KTl3Br2ClI (P4/mmm)

This crystal was modelled from KTl3Cl3I (Pm-3m; itself a randomly generated crystal) by replacing 66.7% of the Cl by Br in an ordered pattern.

VASP relaxed the cell in PBE, with PBE PAW potentials (Cl, K_sv, Br, I, Tl_d), a 450 eV cutoff, Gaussian smearing of 0.02 eV. That geometry also served for the hybrid B3PW91 (PySCF). A copy was also relaxed with the machine-learned potential PET-OMAD-S.

Computing times, on virtual CPUs of a shared server
Method | k-points | One run
PBE (VASP) | 4×4×4 | not given
r2SCAN (VASP) | 4×4×4 | not given
B3PW91 (PySCF) | 2×2×2 | 36 min on 1 CPU
PET-OMAD-S | n/a | under 1 s on 1 CPU
One run is the wall time to compute the 8-atom cell from scratch, at fixed geometry with those k-points, plus any analysis of its bands, orbitals and charges, which differs between methods.

Spin-orbit coupling is left out of the properties listed below, though the crystal holds I and Tl. The formation energy's elemental references include the Br2 molecule and the I2 molecule.

The crystal is tetragonal (P4/mmm). Its primitive cell in JSON:
{"lattice_angstrom": [[6.8131, 0.0, 0.0], [0.0, 6.8223, 0.0], [0.0, 0.0, 6.8223]], "species": ["Cl", "Br", "Br", "K", "I", "Tl", "Tl", "Tl"], "fractional": [[0.0, 0.5, 0.5], [0.5, 0.5, 0.0], [0.5, 0.0, 0.5], [0.5, 0.5, 0.5], [0.0, 0.0, 0.0], [0.0, 0.5, 0.0], [0.0, 0.0, 0.5], [0.5, 0.0, 0.0]]}

Property | Method and value
Band gap (eV) | PBE gives 2.37, B3PW91 gives 3.37
Formation energy (eV/atom) | PBE gives −1.135, PET-OMAD-S gives −1.083
Volume per atom (Å³) | PBE gives 39.64, PET-OMAD-S gives 35.96
Bulk modulus (GPa) | PBE gives 15, PET-OMAD-S gives 19

In PBE the gap is direct; the valence edge is mainly Tl s, I p and Br p; the conduction edge is mainly Tl p.

At 0 K, PBE finds it unstable, with imaginary vibration at the zone centre (down to 30i cm⁻¹).